Relaxed structures: Pnma BaI2(101) on P2/c InTaO4(010)

1 cell of BaI2(101) on 3 of InTaO4(010), with [010] along [001]; the film is strained by +4.5% and −2.5% in the plane and −0.7% along its normal. The learned potential PET-MAD placed the film on the substrate, for up to three pairs of terminations. DFT then relaxed up to 6 Å on each side of the interface, with the rest of the substrate held and the rest of the film rigid, and the same atoms of each slab alone.

The interface (12 Ba, 24 I, 24 In, 96 O and 24 Ta atoms), relaxed in r2SCAN+rVV10:
180
Lattice="0.1197 5.1607 0 -14.5119 0 0 0 0 57.6" pbc="T T F"
O -10.922 0.309 7.194
O -6.085 0.309 7.194
O -1.248 0.309 7.194
O -13.208 2.278 7.194
O -8.371 2.278 7.194
O -3.533 2.278 7.194
In -9.588 3.875 7.731
In -4.75 3.875 7.731
In 0.087 3.875 7.731
Ta -12.067 1.293 8.313
Ta -7.229 1.293 8.313
Ta -2.392 1.293 8.313
O -10.972 2.853 8.832
O -6.134 2.853 8.832
O -1.297 2.853 8.832
O -13.037 4.894 8.832
O -8.2 4.894 8.832
O -3.363 4.894 8.832
O -11.044 0.305 9.98
O -6.207 0.305 9.98
O -1.37 0.305 9.98
O -13.085 2.276 9.979
O -8.248 2.276 9.979
O -3.411 2.276 9.979
Ta -12.004 3.87 10.426
Ta -7.167 3.87 10.426
Ta -2.329 3.87 10.426
In -9.645 1.29 11.232
In -4.808 1.29 11.232
In 0.03 1.29 11.232
O -10.768 3.086 11.607
O -5.931 3.086 11.607
O -1.094 3.086 11.607
O -13.241 4.654 11.606
O -8.404 4.654 11.606
O -3.566 4.654 11.606
O -10.826 0.511 12.961
O -5.989 0.511 12.961
O -1.152 0.511 12.961
O -13.3 2.07 12.961
O -8.463 2.07 12.961
O -3.626 2.07 12.961
In -9.585 3.87 13.302
In -4.747 3.87 13.302
In 0.09 3.87 13.302
Ta -12.063 1.29 14.161
Ta -7.226 1.29 14.161
Ta -2.389 1.29 14.161
O -10.986 2.906 14.574
O -6.149 2.906 14.574
O -1.312 2.906 14.574
O -13.021 4.835 14.574
O -8.183 4.835 14.574
O -3.346 4.835 14.574
O -11.046 0.326 15.754
O -6.209 0.326 15.754
O -1.372 0.326 15.754
O -13.08 2.255 15.754
O -8.243 2.255 15.754
O -3.406 2.255 15.754
Ta -12.003 3.87 16.166
Ta -7.166 3.87 16.166
Ta -2.329 3.87 16.166
In -9.645 1.29 17.026
In -4.807 1.29 17.026
In 0.03 1.29 17.026
O -10.767 3.091 17.367
O -5.929 3.091 17.367
O -1.092 3.091 17.367
O -13.24 4.65 17.367
O -8.403 4.65 17.367
O -3.566 4.65 17.367
O -10.826 0.511 18.742
O -5.989 0.511 18.742
O -1.152 0.511 18.742
O -13.3 2.07 18.742
O -8.463 2.07 18.742
O -3.626 2.07 18.742
In -9.585 3.87 19.083
In -4.747 3.87 19.083
In 0.09 3.87 19.083
Ta -12.063 1.29 19.943
Ta -7.226 1.29 19.943
Ta -2.389 1.29 19.943
O -10.986 2.906 20.355
O -6.149 2.906 20.355
O -1.312 2.906 20.355
O -13.021 4.835 20.355
O -8.183 4.835 20.355
O -3.346 4.835 20.355
O -11.046 0.326 21.535
O -6.209 0.326 21.535
O -1.372 0.326 21.535
O -13.08 2.255 21.535
O -8.243 2.255 21.535
O -3.406 2.255 21.535
Ta -12.003 3.87 21.948
Ta -7.166 3.87 21.948
Ta -2.329 3.87 21.948
In -9.645 1.29 22.807
In -4.807 1.29 22.807
In 0.03 1.29 22.807
O -10.767 3.091 23.148
O -5.929 3.091 23.148
O -1.092 3.091 23.148
O -13.24 4.65 23.148
O -8.403 4.65 23.148
O -3.566 4.65 23.148
O -10.822 0.52 24.504
O -6.002 0.487 24.515
O -1.156 0.513 24.511
O -13.299 2.068 24.52
O -8.45 2.071 24.529
O -3.638 2.062 24.512
In -14.412 3.876 24.874
In -9.614 3.873 24.858
In -4.719 3.867 24.86
Ta -12.061 1.292 25.715
Ta -7.231 1.264 25.699
Ta -2.379 1.3 25.707
O -10.976 2.889 26.117
O -6.126 2.862 26.133
O -1.342 2.924 26.102
O -13.002 4.842 26.127
O -8.167 4.802 26.129
O -3.36 4.867 26.127
O -10.968 0.277 27.275
O -6.165 0.273 27.31
O -1.361 0.338 27.289
O -8.249 2.223 27.332
O -13.078 2.274 27.319
O -3.437 2.299 27.325
Ta -7.138 3.83 27.687
Ta -11.981 3.867 27.791
Ta -2.327 3.899 27.77
In -9.668 1.248 28.536
In -14.477 1.29 28.506
In -4.782 1.276 28.505
O -10.791 2.971 28.908
O -1.111 3.04 28.857
O -13.072 4.846 28.915
O -3.504 4.779 28.941
O -6.074 2.909 28.991
O -8.215 4.728 28.96
I -1.031 0.814 31.149
Ba -7.303 3.72 31.221
I -9.682 1.164 31.533
I -5.018 1.072 31.84
I -12.843 3.476 32.661
Ba -1.896 3.435 32.965
Ba -11.754 0.883 34.56
I -8.463 3.61 34.671
I -1.098 0.905 35.329
I -4.366 3.521 35.44
Ba -6.597 0.96 36.309
I -12.723 3.514 36.689
I -9.855 0.944 37.655
Ba -1.474 3.497 38.035
I -3.821 0.949 38.63
I -7.031 3.521 39.222
I -14.069 0.92 39.595
Ba -10.826 3.55 39.702
Ba -5.821 0.912 41.432
I -2.586 3.543 41.538
I -9.619 0.944 41.914
I -12.829 3.509 42.504
Ba -0.663 0.96 43.098
I -6.79 3.514 43.478
I -3.922 0.944 44.444
Ba -10.053 3.497 44.824
I -12.329 0.957 45.558
I -1.085 3.43 45.89
I -7.854 0.945 46.318
Ba -4.786 3.533 46.604
Ba -0.196 0.734 48.23
I -10.834 3.648 48.414
I -3.638 0.915 48.585
Ba -8.913 1.031 49.449
I -6.699 3.558 49.949
I -14.423 3.289 50.388

The strained slab of Pnma BaI2(101) alone (12 Ba and 24 I atoms), relaxed in r2SCAN+rVV10:
36
Lattice="0.1197 5.1607 0 -14.5119 0 0 0 0 33.6" pbc="T T F"
I -2.225 1.178 7.001
I -9.997 0.895 7.477
Ba -7.782 3.424 7.895
I -13.05 3.54 8.791
I -5.846 0.804 8.934
Ba -1.968 3.736 9.142
Ba -11.875 0.921 10.76
I -8.803 3.506 11.054
I -1.085 1.022 11.498
I -4.349 3.496 11.798
Ba -6.623 0.954 12.541
I -12.75 3.508 12.921
I -9.882 0.938 13.887
Ba -1.501 3.491 14.267
I -3.847 0.944 14.861
I -7.058 3.515 15.454
I -14.096 0.914 15.827
Ba -10.853 3.544 15.934
Ba -5.847 0.907 17.664
I -2.613 3.538 17.77
I -9.646 0.938 18.145
I -12.856 3.503 18.736
Ba -0.69 0.954 19.33
I -6.817 3.508 19.71
I -3.949 0.938 20.676
Ba -10.08 3.491 21.055
I -12.356 0.952 21.789
I -1.112 3.425 22.122
I -7.881 0.939 22.55
Ba -4.813 3.527 22.836
Ba -0.222 0.728 24.462
I -10.861 3.643 24.646
I -3.665 0.909 24.817
Ba -8.94 1.025 25.68
I -6.726 3.553 26.18
I 0.062 3.283 26.62

The interface (12 Ba, 24 I, 24 In, 96 O and 24 Ta atoms), relaxed in r2SCAN+rVV10:
180
Lattice="0.1197 5.1607 0 -14.5119 0 0 0 0 57.6" pbc="T T F"
O -10.922 0.309 6.842
O -6.085 0.309 6.842
O -1.248 0.309 6.842
O -13.208 2.278 6.842
O -8.371 2.278 6.842
O -3.533 2.278 6.842
In -9.588 3.875 7.38
In -4.75 3.875 7.38
In 0.087 3.875 7.38
Ta -12.067 1.293 7.961
Ta -7.229 1.293 7.961
Ta -2.392 1.293 7.961
O -10.972 2.853 8.48
O -6.134 2.853 8.48
O -1.297 2.853 8.48
O -13.037 4.894 8.48
O -8.2 4.894 8.48
O -3.363 4.894 8.48
O -11.044 0.305 9.629
O -6.207 0.305 9.629
O -1.37 0.305 9.629
O -13.085 2.276 9.627
O -8.248 2.276 9.627
O -3.411 2.276 9.627
Ta -12.004 3.87 10.075
Ta -7.167 3.87 10.075
Ta -2.329 3.87 10.075
In -9.645 1.29 10.881
In -4.808 1.29 10.881
In 0.03 1.29 10.881
O -10.768 3.086 11.255
O -5.931 3.086 11.255
O -1.094 3.086 11.255
O -13.241 4.654 11.254
O -8.404 4.654 11.254
O -3.566 4.654 11.254
O -10.826 0.511 12.609
O -5.989 0.511 12.609
O -1.152 0.511 12.609
O -13.3 2.07 12.609
O -8.463 2.07 12.609
O -3.626 2.07 12.609
In -9.585 3.87 12.95
In -4.747 3.87 12.95
In 0.09 3.87 12.95
Ta -12.063 1.29 13.81
Ta -7.226 1.29 13.81
Ta -2.389 1.29 13.81
O -10.986 2.906 14.222
O -6.149 2.906 14.222
O -1.312 2.906 14.222
O -13.021 4.835 14.222
O -8.183 4.835 14.222
O -3.346 4.835 14.222
O -11.046 0.326 15.402
O -6.209 0.326 15.402
O -1.372 0.326 15.402
O -13.08 2.255 15.402
O -8.243 2.255 15.402
O -3.406 2.255 15.402
Ta -12.003 3.87 15.815
Ta -7.166 3.87 15.815
Ta -2.329 3.87 15.815
In -9.645 1.29 16.674
In -4.807 1.29 16.674
In 0.03 1.29 16.674
O -10.767 3.091 17.015
O -5.929 3.091 17.015
O -1.092 3.091 17.015
O -13.24 4.65 17.015
O -8.403 4.65 17.015
O -3.566 4.65 17.015
O -10.826 0.511 18.391
O -5.989 0.511 18.391
O -1.152 0.511 18.391
O -13.3 2.07 18.391
O -8.463 2.07 18.391
O -3.626 2.07 18.391
In -9.585 3.87 18.732
In -4.747 3.87 18.732
In 0.09 3.87 18.732
Ta -12.063 1.29 19.591
Ta -7.226 1.29 19.591
Ta -2.389 1.29 19.591
O -10.986 2.906 20.004
O -6.149 2.906 20.004
O -1.312 2.906 20.004
O -13.021 4.835 20.004
O -8.183 4.835 20.004
O -3.346 4.835 20.004
O -11.046 0.326 21.184
O -6.209 0.326 21.184
O -1.372 0.326 21.184
O -13.08 2.255 21.184
O -8.243 2.255 21.184
O -3.406 2.255 21.184
Ta -12.003 3.87 21.596
Ta -7.166 3.87 21.596
Ta -2.329 3.87 21.596
In -9.645 1.29 22.456
In -4.807 1.29 22.456
In 0.03 1.29 22.456
O -10.767 3.091 22.797
O -5.929 3.091 22.797
O -1.092 3.091 22.797
O -13.24 4.65 22.797
O -8.403 4.65 22.797
O -3.566 4.65 22.797
O -10.814 0.523 24.15
O -1.152 0.499 24.147
O -13.299 2.086 24.15
O -5.998 0.508 24.195
O -8.441 2.071 24.19
O -3.642 2.055 24.151
In -9.578 3.881 24.52
In -4.749 3.858 24.509
In 0.091 3.876 24.523
Ta -12.048 1.324 25.333
Ta -2.407 1.258 25.337
Ta -7.23 1.281 25.392
O -1.311 2.853 25.749
O -3.325 4.793 25.734
O -10.991 2.933 25.754
O -6.13 2.895 25.83
O -8.168 4.834 25.811
O -13.025 4.891 25.775
O -11.006 0.329 26.901
O -1.38 0.276 26.941
O -3.435 2.221 26.934
O -6.159 0.297 27.014
O -13.057 2.319 26.952
O -8.268 2.273 26.989
Ta -2.328 3.821 27.392
Ta -12 3.922 27.427
Ta -7.113 3.853 27.418
In -14.48 1.295 28.046
In -9.702 1.282 28.149
In -4.755 1.288 28.238
O -1.106 2.947 28.507
O -10.74 3.096 28.525
O -3.584 4.626 28.492
O -8.253 4.798 28.621
O -13.129 4.885 28.564
O -6.162 2.866 28.717
I -3.053 1.63 30.649
Ba -8.196 3.552 30.895
I -10.618 0.959 30.969
I -14.026 3.805 32.208
I -6.497 0.902 32.424
Ba -2.995 4.166 32.795
Ba -12.684 1.173 34.187
I -9.589 3.686 34.27
I -1.956 1.361 34.96
I -5.241 3.72 35.357
Ba -7.531 1.196 35.966
I -13.658 3.75 36.346
I -10.79 1.18 37.312
Ba -2.409 3.733 37.692
I -4.755 1.185 38.286
I -7.966 3.757 38.879
I -0.492 1.156 39.252
Ba -11.761 3.785 39.359
Ba -6.755 1.148 41.089
I -3.521 3.779 41.195
I -10.554 1.179 41.57
I -13.764 3.745 42.161
Ba -1.598 1.196 42.755
I -7.725 3.75 43.135
I -4.857 1.18 44.101
Ba -10.988 3.733 44.481
I -13.32 1.179 44.994
I -1.948 3.751 45.743
I -9.031 1.122 46.055
Ba -5.8 3.789 46.346
Ba -0.742 1.152 47.811
I -12.277 3.758 47.794
I -4.347 1.185 48.267
Ba -10.45 1.138 49.209
I -8.048 3.682 49.358
I -13.558 1.173 50.747

The strained slab of Pnma BaI2(101) alone (12 Ba and 24 I atoms), relaxed in r2SCAN+rVV10:
36
Lattice="0.1197 5.1607 0 -14.5119 0 0 0 0 33.6" pbc="T T F"
I -3.153 1.413 6.653
I -10.923 1.136 7.116
Ba -8.709 3.665 7.539
I -13.969 3.782 8.44
I -6.777 1.046 8.584
Ba -2.886 3.97 8.794
Ba -12.793 1.164 10.409
I -9.73 3.748 10.699
I -2.007 1.262 11.149
I -5.271 3.738 11.447
Ba -7.547 1.197 12.189
I -13.673 3.751 12.569
I -10.806 1.181 13.535
Ba -2.424 3.734 13.915
I -4.771 1.186 14.51
I -7.981 3.758 15.102
I -0.507 1.157 15.475
Ba -11.776 3.787 15.582
Ba -6.771 1.149 17.312
I -3.537 3.78 17.418
I -10.569 1.181 17.794
I -13.779 3.746 18.384
Ba -1.613 1.197 18.978
I -7.74 3.751 19.358
I -4.872 1.181 20.324
Ba -11.003 3.734 20.704
I -13.335 1.18 21.217
I -1.964 3.752 21.967
I -9.046 1.124 22.278
Ba -5.816 3.79 22.57
Ba -0.757 1.153 24.034
I -12.293 3.759 24.017
I -4.363 1.186 24.49
Ba -10.465 1.139 25.432
I -8.064 3.683 25.582
I -13.574 1.174 26.97
